Relaxed structures from a DFT study of these cases:
- HfCl4 adsorbed on a full inhibitor layer of acetic acid (bound by AcOH + OH* → C2H3O2* + H2O; 4.1 per nm²) on amorphous MoO3 with 4.1 OH per nm² (a model of molybdenum's native oxide)
- the reaction [C2H3O2]* + HfCl4 → Cl* + [C2H3O2]HfCl3* at a full inhibitor layer of acetic acid (bound by AcOH + OH* → C2H3O2* + H2O; 4.1 per nm²) on amorphous MoO3 with 4.1 OH per nm² (a model of molybdenum's native oxide)
- HfCl4 adsorbed on a full inhibitor layer of acetic acid (bound by AcOH + OH* → C2H3O2* + H2O; 4.1 per nm²), less one molecule per cell, on amorphous MoO3 with 4.1 OH per nm² (a model of molybdenum's native oxide)
- the reaction O-H* + HfCl4 → O-HfCl3* + HCl at a full inhibitor layer of acetic acid (bound by AcOH + OH* → C2H3O2* + H2O; 4.1 per nm²), less one molecule per cell, on amorphous MoO3 with 4.1 OH per nm² (a model of molybdenum's native oxide)
- the reaction [C2H3O2]* + HfCl4 → Cl* + [C2H3O2]HfCl3* at a full inhibitor layer of acetic acid (bound by AcOH + OH* → C2H3O2* + H2O; 4.1 per nm²), less one molecule per cell, on amorphous MoO3 with 4.1 OH per nm² (a model of molybdenum's native oxide)

They can include metastable forms and reference structures, such as a clean host or a free molecule. Learned potentials proposed many of the starting structures, and made any amorphous part.

A slab (C12H18Mo24O81), relaxed in r2SCAN+rVV10 with the first 43 atoms held:
135
Lattice="13 0 0 -6.5 11.2583 0 0 0 30" pbc="T T F"
O -2.151 4.494 6
O -0.95 9.185 7.229
O 8.567 1.091 7.396
Mo -2.117 4.834 7.626
O -1.539 6.527 7.747
O 6.435 5.624 7.984
O 9.152 5.327 8.115
O -0.499 4.087 8.322
O 10.257 3.019 8.43
O 5.813 8.746 8.506
O 2.169 2.164 8.592
O 3.189 4.625 8.637
Mo -1.074 8.255 8.609
O 0.763 7.199 8.722
Mo 8.963 1.84 8.828
O 2.924 8.847 8.979
O 7.749 3.328 9.081
Mo 7.602 5.463 9.164
O -2.623 8.65 9.317
O 4.824 2.537 9.488
Mo 2.947 3.269 9.6
O 0.022 9.267 9.84
O 9.829 0.616 9.915
O -0.38 1.605 9.937
O 7.693 7.056 9.885
Mo 1.635 8.255 9.87
Mo -0.291 3.282 9.985
O -5.095 9.765 10.029
O 7.378 1.193 10.089
Mo 6.277 8.704 10.109
O -2.503 11.09 10.23
Mo 6.331 2.698 10.397
O 1.331 3.843 10.587
O 6.424 4.612 10.554
O -1.199 6.78 10.633
O 5.244 7.024 10.683
O 5.21 9.742 10.908
Mo -3.538 9.984 10.949
O 9.081 5.018 10.977
O -1.529 3.874 11.064
O 2.178 7.141 11.236
O 3.85 4.557 11.278
O 2.118 9.838 11.312
O 3.043 2.047 11.447
Mo 9.047 0.247 11.632
O 9.121 2.437 11.645
Mo 4.892 5.768 11.906
O -2.73 8.573 12.026
O 5.967 2.452 12.052
Mo 9.679 4.021 12.26
Mo -1.533 7.209 12.252
O -4.072 10.875 12.361
O 6.977 8.331 12.646
O 10.328 0.194 12.705
O 7.554 0.562 12.796
O 0.089 7.764 12.827
O -2.152 5.717 12.935
Mo 2.82 1.706 13.132
O 0.854 1.797 13.072
O 6.084 5.079 13.074
O 3.899 6.691 13.077
Mo 1.977 7.263 13.231
O 11.138 3.076 13.444
O 4.536 0.84 13.582
O 8.588 4.288 13.59
O 3.17 3.195 13.822
Mo 6.294 1.203 13.947
Mo -0.486 2.3 14.225
O 1.56 5.936 14.192
O 2.324 8.585 14.231
Mo 7.078 8.411 14.357
O 6.556 2.828 14.61
O 7.441 6.56 14.72
O 6.076 9.962 14.743
O -2.014 7.733 14.764
O -4.349 8.934 14.809
Mo 6.863 4.822 14.881
O 11.965 0.92 15.229
O 2.359 0.951 15.167
O 6.619 0.192 15.255
O 0.246 3.394 15.271
O 5.386 7.668 15.449
O 5.422 4.982 15.72
O 9.6 2.276 15.861
H 3.291 6.358 15.997
C 4.487 8.119 16.2
O -2.18 10.147 16.197
O 7.995 4.417 16.272
O -2.049 4.875 16.339
Mo -2.556 8.207 16.302
Mo 5.934 10.711 16.501
H 0.395 5.649 16.695
C 3.405 7.205 16.666
O 4.469 9.307 16.68
O -3.963 7.015 16.85
H 2.476 7.758 16.779
Mo 2.306 1.181 16.908
O 7.268 9.736 16.903
C -1.585 10.988 16.976
O 4.419 0.874 17.101
Mo 9.413 3.411 17.084
O 0.503 0.978 17.176
C -1.277 4.475 17.247
O 2.562 2.79 17.282
O -1.291 7.761 17.308
H 0.193 9.844 17.293
C 0.042 5.074 17.547
O 10.866 0.483 17.551
H 3.708 6.826 17.648
H 0.753 4.291 17.802
H 6.532 6.371 17.826
C -0.396 10.613 17.782
C 8.609 6.399 17.943
H 6.702 0.244 17.97
O -1.724 3.505 17.982
H 7.164 7.936 18.347
O -3.418 9.103 18.321
O 8.685 2.592 18.375
O 9.205 5.447 18.427
H -0.083 5.734 18.41
C 7.287 6.861 18.453
O 2.498 0.002 18.551
C 11.189 0.039 18.697
H -0.764 10.22 18.736
O 5.626 10.445 18.716
C -3.893 10.044 18.969
H 7.147 6.528 19.478
H 9.451 0.58 19.774
C 10.528 0.537 19.926
H 10.856 1.567 20.086
H -5.496 9.835 20.302
C -4.404 9.819 20.36
H -4.066 8.861 20.744
H 4.292 11.18 20.782
H -4.1 10.636 21.012

A slab (C12H18Mo24O81), relaxed in r2SCAN+rVV10 with the first 43 atoms held:
135
Lattice="13 0 0 -6.5 11.2583 0 0 0 30" pbc="T T F"
O -2.151 4.494 6
O -0.95 9.185 7.229
O 8.567 1.091 7.396
Mo -2.117 4.834 7.626
O -1.539 6.527 7.747
O 6.435 5.624 7.984
O 9.152 5.327 8.115
O -0.499 4.087 8.322
O 10.257 3.019 8.43
O 5.813 8.746 8.506
O 2.169 2.164 8.592
O 3.189 4.625 8.637
Mo -1.074 8.255 8.609
O 0.763 7.199 8.722
Mo 8.963 1.84 8.828
O 2.924 8.847 8.979
O 7.749 3.328 9.081
Mo 7.602 5.463 9.164
O -2.623 8.65 9.317
O 4.824 2.537 9.488
Mo 2.947 3.269 9.6
O 0.022 9.267 9.84
O 9.829 0.616 9.915
O -0.38 1.605 9.937
O 7.693 7.056 9.885
Mo 1.635 8.255 9.87
Mo -0.291 3.282 9.985
O -5.095 9.765 10.029
O 7.378 1.193 10.089
Mo 6.277 8.704 10.109
O -2.503 11.09 10.23
Mo 6.331 2.698 10.397
O 1.331 3.843 10.587
O 6.424 4.612 10.554
O -1.199 6.78 10.633
O 5.244 7.024 10.683
O 5.21 9.742 10.908
Mo -3.538 9.984 10.949
O 9.081 5.018 10.977
O -1.529 3.874 11.064
O 2.178 7.141 11.236
O 3.85 4.557 11.278
O 2.118 9.838 11.312
O 2.974 2.048 11.485
Mo 9.043 0.249 11.636
O 9.114 2.441 11.636
Mo 4.878 5.779 11.912
O 5.973 2.474 12.052
O -2.733 8.58 12.055
Mo -1.546 7.208 12.239
Mo 9.672 4.016 12.27
O -4.062 10.855 12.37
O 10.336 0.197 12.696
O 7.568 0.585 12.802
O 0.048 7.755 12.875
O 7.084 8.561 12.862
O -2.189 5.758 12.972
O 6.116 5.152 13.051
O 3.882 6.691 13.087
Mo 2.773 1.658 13.166
Mo 1.965 7.27 13.232
O 0.841 1.643 13.292
O 4.573 0.835 13.524
O 11.118 3.064 13.455
O 8.578 4.284 13.596
Mo 6.292 1.256 13.933
O 3.126 3.125 13.901
O 1.562 5.973 14.235
O 2.296 8.629 14.181
Mo -0.598 2.219 14.348
O 6.47 2.908 14.581
Mo 7.287 8.487 14.552
O 7.485 6.585 14.762
Mo 6.838 4.868 14.886
O -4.038 8.809 14.946
O 2.612 0.739 15.185
O 6.686 10.111 15.235
O 6.653 0.31 15.277
O 11.693 0.955 15.367
O 0.132 3.311 15.396
O 5.439 7.871 15.399
O -1.908 7.269 15.531
O 5.371 5.109 15.654
H 3.373 6.501 15.981
C 4.444 8.358 16.015
O -1.693 9.939 16.228
O 7.886 4.384 16.315
O 4.305 9.594 16.279
O 9.19 1.95 16.413
O -2.303 4.553 16.413
C 3.431 7.415 16.564
H 2.465 7.906 16.645
Mo -2.701 8.261 16.635
H 0.05 5.525 16.77
Mo 5.859 10.817 16.834
Mo 2.579 1.069 16.9
C -1.273 10.837 17.038
O 0.733 0.806 17.105
O 2.777 2.714 17.103
O 4.582 0.648 17.233
O 8.584 7.398 17.166
Mo 9.115 3.344 17.348
H 0.638 9.948 17.301
C -1.56 4.313 17.402
H 6.233 6.465 17.613
H 3.775 7.148 17.57
O -3.855 10.056 17.615
C -0.291 5.017 17.669
C -0.044 10.6 17.84
O 6.419 9.614 17.865
H 0.461 4.316 18.028
C 8.324 6.425 18.02
H 6.93 0.29 18.084
O 11.173 0.373 18.108
O -1.936 7.955 18.112
O 10.976 3.448 18.249
O 9.176 5.635 18.407
H -0.495 5.748 18.457
C 6.899 6.381 18.471
O 8.272 2.904 18.753
H -0.355 10.107 18.767
C -3.95 10.472 18.828
O 2.574 0.463 18.994
H 6.711 5.46 19.016
H 6.709 7.247 19.109
C 11.301 0.313 19.468
H -3.794 8.548 19.749
H 9.569 1.476 19.898
H 2.797 11.006 19.866
O 12.363 0.107 19.994
C -4.123 9.557 19.981
C 10.005 0.517 20.179
H -5.191 9.563 20.217
H -3.594 9.951 20.847
H 10.165 0.47 21.252

A slab (C10H16Mo24O80), relaxed in r2SCAN+rVV10 with the first 43 atoms held:
130
Lattice="13 0 0 -6.5 11.2583 0 0 0 27.5" pbc="T T F"
O -2.151 4.494 6
O -0.95 9.185 7.229
O 8.567 1.091 7.396
Mo -2.117 4.834 7.626
O -1.539 6.527 7.747
O 6.435 5.624 7.984
O 9.152 5.327 8.115
O -0.499 4.087 8.322
O 10.257 3.019 8.43
O 5.813 8.746 8.506
O 2.169 2.164 8.592
O 3.189 4.625 8.637
Mo -1.074 8.255 8.609
O 0.763 7.199 8.722
Mo 8.963 1.84 8.828
O 2.924 8.847 8.979
O 7.749 3.328 9.081
Mo 7.602 5.463 9.164
O -2.623 8.65 9.317
O 4.824 2.537 9.488
Mo 2.947 3.269 9.6
O 0.022 9.267 9.84
O 9.829 0.616 9.915
O -0.38 1.605 9.937
O 7.693 7.056 9.885
Mo 1.635 8.255 9.87
Mo -0.291 3.282 9.985
O -5.095 9.765 10.029
O 7.378 1.193 10.089
Mo 6.277 8.704 10.109
O -2.503 11.09 10.23
Mo 6.331 2.698 10.397
O 1.331 3.843 10.587
O 6.424 4.612 10.554
O -1.199 6.78 10.633
O 5.244 7.024 10.683
O 5.21 9.742 10.907
Mo -3.538 9.984 10.949
O 9.081 5.018 10.977
O -1.529 3.874 11.064
O 2.178 7.141 11.236
O 3.85 4.557 11.278
O 2.118 9.838 11.312
O 2.987 2.053 11.502
Mo 9.026 0.251 11.629
O 9.075 2.441 11.627
Mo 4.88 5.776 11.916
O 5.959 2.462 12.05
O -2.746 8.563 12.043
Mo -1.536 7.208 12.246
Mo 9.684 4.002 12.256
O -4.057 10.858 12.371
O 10.311 0.205 12.697
O 7.53 0.555 12.791
O 0.077 7.781 12.826
O -2.156 5.737 12.957
O 6.859 8.71 13.013
O 6.104 5.143 13.072
O 3.879 6.686 13.086
Mo 2.756 1.678 13.183
Mo 1.958 7.26 13.228
O 0.839 1.708 13.269
O 11.136 3.007 13.351
O 4.563 0.837 13.598
O 8.611 4.294 13.599
Mo 6.291 1.255 13.939
O 3.146 3.139 13.913
O 1.535 5.931 14.183
O 2.294 8.585 14.225
Mo -0.645 2.152 14.335
O 6.514 2.918 14.56
O 7.474 6.587 14.724
Mo 7.219 8.481 14.655
Mo 6.884 4.844 14.883
O -4.062 8.834 14.861
O -1.752 7.587 15.07
O 11.791 0.719 15.19
O 2.492 0.784 15.209
O 6.713 0.369 15.311
O 0.019 3.203 15.473
O 5.388 7.783 15.469
O 6.698 9.96 15.614
O 5.461 5.055 15.741
O 10.12 2.711 15.828
H 3.325 6.404 16.002
C 4.411 8.246 16.123
O -1.763 10.103 16.088
O 8.029 4.405 16.274
O -1.943 5.21 16.322
Mo -2.605 8.34 16.317
H 0.508 5.958 16.398
O 4.267 9.469 16.446
C 3.39 7.286 16.632
H 2.43 7.782 16.735
Mo 2.411 1.078 16.929
O 8.754 7.299 16.956
Mo 5.683 10.839 17.009
C -1.378 10.924 17.003
Mo 9.636 3.729 17.081
O 4.469 0.709 17.25
O 0.594 0.848 17.188
O 2.641 2.713 17.176
C -1.108 4.874 17.207
C 0.229 5.49 17.339
H 0.48 9.927 17.309
O -3.891 9.976 17.502
H 0.958 4.732 17.62
H 3.729 6.966 17.624
O 10.884 0.543 17.839
O -1.794 7.938 17.753
C -0.187 10.604 17.833
H 10.17 1.221 17.915
H 6.42 6.03 17.879
C 8.461 6.479 17.914
O -1.51 3.966 18.028
H 6.822 0.266 18.109
H 0.172 6.244 18.129
O 9.21 2.608 18.304
O 9.212 5.569 18.303
O 6.205 9.844 18.271
C 7.095 6.63 18.5
H 6.756 7.663 18.471
H -0.546 10.12 18.748
C -3.938 10.329 18.731
O 2.486 0.309 18.968
H 7.073 6.22 19.507
H -3.32 8.475 19.585
C -3.919 9.346 19.846
H -4.95 9.03 20.018
H -3.549 9.816 20.753

A slab (C10Cl4H16HfMo24O80), relaxed in r2SCAN+rVV10 with the first 43 atoms held:
135
Lattice="13 0 0 -6.5 11.2583 0 0 0 30" pbc="T T F"
O -2.151 4.494 6
O -0.95 9.185 7.229
O 8.567 1.091 7.396
Mo -2.117 4.834 7.626
O -1.539 6.527 7.747
O 6.435 5.624 7.984
O 9.152 5.327 8.115
O -0.499 4.087 8.322
O 10.257 3.019 8.43
O 5.813 8.746 8.506
O 2.169 2.164 8.592
O 3.189 4.625 8.637
Mo -1.074 8.255 8.609
O 0.763 7.199 8.722
Mo 8.963 1.84 8.828
O 2.924 8.847 8.979
O 7.749 3.328 9.081
Mo 7.602 5.463 9.164
O -2.623 8.65 9.317
O 4.824 2.537 9.488
Mo 2.947 3.269 9.6
O 0.022 9.267 9.84
O 9.829 0.616 9.915
O -0.38 1.605 9.937
O 7.693 7.056 9.885
Mo 1.635 8.255 9.87
Mo -0.291 3.282 9.985
O -5.095 9.765 10.029
O 7.378 1.193 10.089
Mo 6.277 8.704 10.109
O -2.503 11.09 10.23
Mo 6.331 2.698 10.397
O 1.331 3.843 10.587
O 6.424 4.612 10.554
O -1.199 6.78 10.633
O 5.244 7.024 10.683
O 5.21 9.742 10.908
Mo -3.538 9.984 10.949
O 9.081 5.018 10.977
O -1.529 3.874 11.064
O 2.178 7.141 11.236
O 3.85 4.557 11.278
O 2.118 9.838 11.312
O 2.952 2.043 11.481
Mo 9.015 0.253 11.631
O 9.097 2.442 11.613
Mo 4.908 5.759 11.928
O 5.975 2.471 12.053
O -2.733 8.591 12.066
Mo 9.678 4.005 12.247
Mo -1.551 7.21 12.235
O -4.065 10.845 12.374
O 10.325 0.222 12.673
O 7.546 0.568 12.821
O 0.031 7.731 12.888
O 7.078 8.502 12.91
O -2.206 5.775 12.996
O 6.085 5.17 13.131
O 3.884 6.699 13.086
O 0.745 1.563 13.183
Mo 2.692 1.663 13.157
Mo 1.976 7.188 13.215
O 11.09 3.101 13.428
O 4.508 0.93 13.582
O 8.568 4.276 13.561
O 2.943 3.151 13.891
Mo 6.264 1.239 13.961
O 1.513 5.815 14.086
Mo -0.693 2.105 14.257
O 2.195 8.501 14.258
O 6.596 2.855 14.62
Mo 7.123 8.425 14.607
O 7.581 6.578 14.801
Mo 7.054 4.809 14.982
O 6.316 10.008 15.127
O 2.401 0.77 15.169
O 11.455 0.876 15.199
O 6.551 0.239 15.284
O -4.295 8.932 15.274
O 0.083 3.085 15.373
O 5.428 7.623 15.421
H -0.264 5.467 15.586
H 3.394 6.124 15.844
O -2.24 7.387 15.787
O 5.629 4.972 15.855
C 4.35 8.038 15.986
O 4.09 9.244 16.212
O 8.24 4.373 16.255
O -1.985 10.132 16.35
C 3.417 6.996 16.492
O -2.221 4.212 16.633
H 2.431 7.422 16.649
C -0.267 5.573 16.665
Mo 5.514 10.704 16.734
Mo -2.976 8.508 16.791
Mo 2.189 1.165 16.864
O 0.368 0.751 16.998
O 2.326 2.817 17.016
H -0.05 6.59 16.974
H 0.514 4.915 17.059
O 8.632 1.844 17.195
C -1.561 5.125 17.224
C -1.597 11.07 17.161
H 9.813 0.632 17.282
O 4.233 0.862 17.286
H 3.815 6.666 17.458
O 8.492 7.428 17.521
O 10.587 0.128 17.632
H 0.236 10.072 17.589
Mo 9.193 3.372 17.719
O -4.166 10.23 17.818
O 6.127 9.61 17.861
C -0.391 10.861 17.993
H 6.661 0.537 18.075
H 6.476 5.962 18.122
O -2.035 5.595 18.304
O -2.14 8.299 18.315
C 8.219 7.005 18.723
O 8.15 3.953 18.903
C 6.808 6.593 18.947
H 6.193 7.497 18.934
O 2.146 0.783 18.987
H -0.732 10.575 18.996
C -4.403 10.782 18.962
Cl 10.89 2.656 19.091
O -3.945 6.96 19.642
Cl 0.556 6.998 19.596
H 6.708 6.072 19.893
H 7.425 9.329 19.932
Hf -1.776 6.913 19.968
C -4.771 10.022 20.172
H -3.913 9.448 20.524
H -5.084 10.71 20.952
Cl -1.808 8.782 21.431
Cl -1.989 5.201 21.534

A slab (C10Cl4H16HfMo24O80), relaxed in r2SCAN+rVV10 with the first 43 atoms held:
135
Lattice="13 0 0 -6.5 11.2583 0 0 0 30" pbc="T T F"
O -2.151 4.494 6
O -0.95 9.185 7.229
O 8.567 1.091 7.396
Mo -2.117 4.834 7.626
O -1.539 6.527 7.747
O 6.435 5.624 7.984
O 9.152 5.327 8.115
O -0.499 4.087 8.322
O 10.257 3.019 8.43
O 5.813 8.746 8.506
O 2.169 2.164 8.592
O 3.189 4.625 8.637
Mo -1.074 8.255 8.609
O 0.763 7.199 8.722
Mo 8.963 1.84 8.828
O 2.924 8.847 8.979
O 7.749 3.328 9.081
Mo 7.602 5.463 9.164
O -2.623 8.65 9.317
O 4.824 2.537 9.488
Mo 2.947 3.269 9.6
O 0.022 9.267 9.84
O 9.829 0.616 9.915
O -0.38 1.605 9.937
O 7.693 7.056 9.885
Mo 1.635 8.255 9.87
Mo -0.291 3.282 9.985
O -5.095 9.765 10.029
O 7.378 1.193 10.089
Mo 6.277 8.704 10.109
O -2.503 11.09 10.23
Mo 6.331 2.698 10.397
O 1.331 3.843 10.587
O 6.424 4.612 10.554
O -1.199 6.78 10.633
O 5.244 7.024 10.683
O 5.21 9.742 10.908
Mo -3.538 9.984 10.949
O 9.081 5.018 10.977
O -1.529 3.874 11.064
O 2.178 7.141 11.236
O 3.85 4.557 11.278
O 2.118 9.838 11.312
O 3.031 2.054 11.489
Mo 9.027 0.252 11.629
O 9.077 2.442 11.616
Mo 4.869 5.782 11.912
O -2.755 8.558 12.048
O 5.969 2.466 12.053
Mo -1.543 7.209 12.243
Mo 9.68 4 12.255
O -4.039 10.867 12.368
O 10.321 0.206 12.685
O 7.547 0.564 12.808
O 0.06 7.788 12.845
O -2.159 5.745 12.971
O 6.945 8.773 13.031
O 6.111 5.147 13.059
O 3.87 6.679 13.082
O 0.877 1.74 13.18
Mo 2.8 1.692 13.176
Mo 1.943 7.264 13.232
O 11.08 2.996 13.404
O 4.584 0.84 13.613
O 8.604 4.291 13.591
O 3.184 3.164 13.885
Mo 6.312 1.258 13.966
O 1.526 5.932 14.184
O 2.3 8.579 14.231
Mo -0.601 2.143 14.257
O 6.534 2.927 14.579
O 7.513 6.592 14.705
Mo 7.276 8.484 14.671
Mo 6.866 4.869 14.846
O -4.024 8.823 14.933
O 11.826 0.732 15.119
O 2.466 0.827 15.185
O 6.725 0.365 15.33
O -1.716 7.556 15.313
O 0 3.209 15.417
O 5.412 7.784 15.375
O 5.459 5.087 15.714
O 6.751 9.924 15.733
H 3.362 6.362 15.905
O 9.603 2.261 15.961
C 4.475 8.182 16.131
O -1.733 10.1 16.237
O 8.038 4.463 16.258
O -2.235 5.051 16.352
H 0.249 5.846 16.401
Mo -2.591 8.339 16.529
C 3.465 7.19 16.599
O 4.361 9.364 16.573
H 2.517 7.688 16.781
H 10.146 0.88 16.859
Mo 2.385 1.181 16.907
Mo 9.454 3.556 17.037
O -4.117 7.15 17.02
Mo 5.733 10.852 17.036
O 0.56 0.947 17.144
O 2.579 2.825 17.08
C -1.409 11.003 17.093
O 4.403 0.79 17.218
C -1.315 4.658 17.154
C -0.039 5.361 17.332
H 3.832 6.782 17.548
H 0.499 10.162 17.533
O 10.718 0.496 17.557
O -3.929 9.918 17.575
H 0.726 4.664 17.667
O -1.642 3.631 17.847
H 6.259 6.421 17.891
C 8.32 6.558 18.03
O -1.777 8.001 17.973
C -0.245 10.807 17.992
H -0.198 6.122 18.103
H 6.858 8.097 18.09
H 6.67 0.515 18.276
C 6.981 7.067 18.405
O 8.807 2.902 18.507
O 6.164 10.115 18.48
O 8.842 5.562 18.572
C -3.977 10.387 18.764
O 2.435 0.387 18.886
Cl 6.084 3.909 18.884
H -0.615 10.324 18.903
H 6.793 6.945 19.47
H -3.332 8.644 19.813
C -3.953 9.525 19.972
H -4.977 9.195 20.165
Hf 8.089 4.005 20.279
H -3.614 10.09 20.836
Cl 10.381 4.199 20.861
Cl 7.585 2.098 21.512
Cl 7.332 5.781 21.635
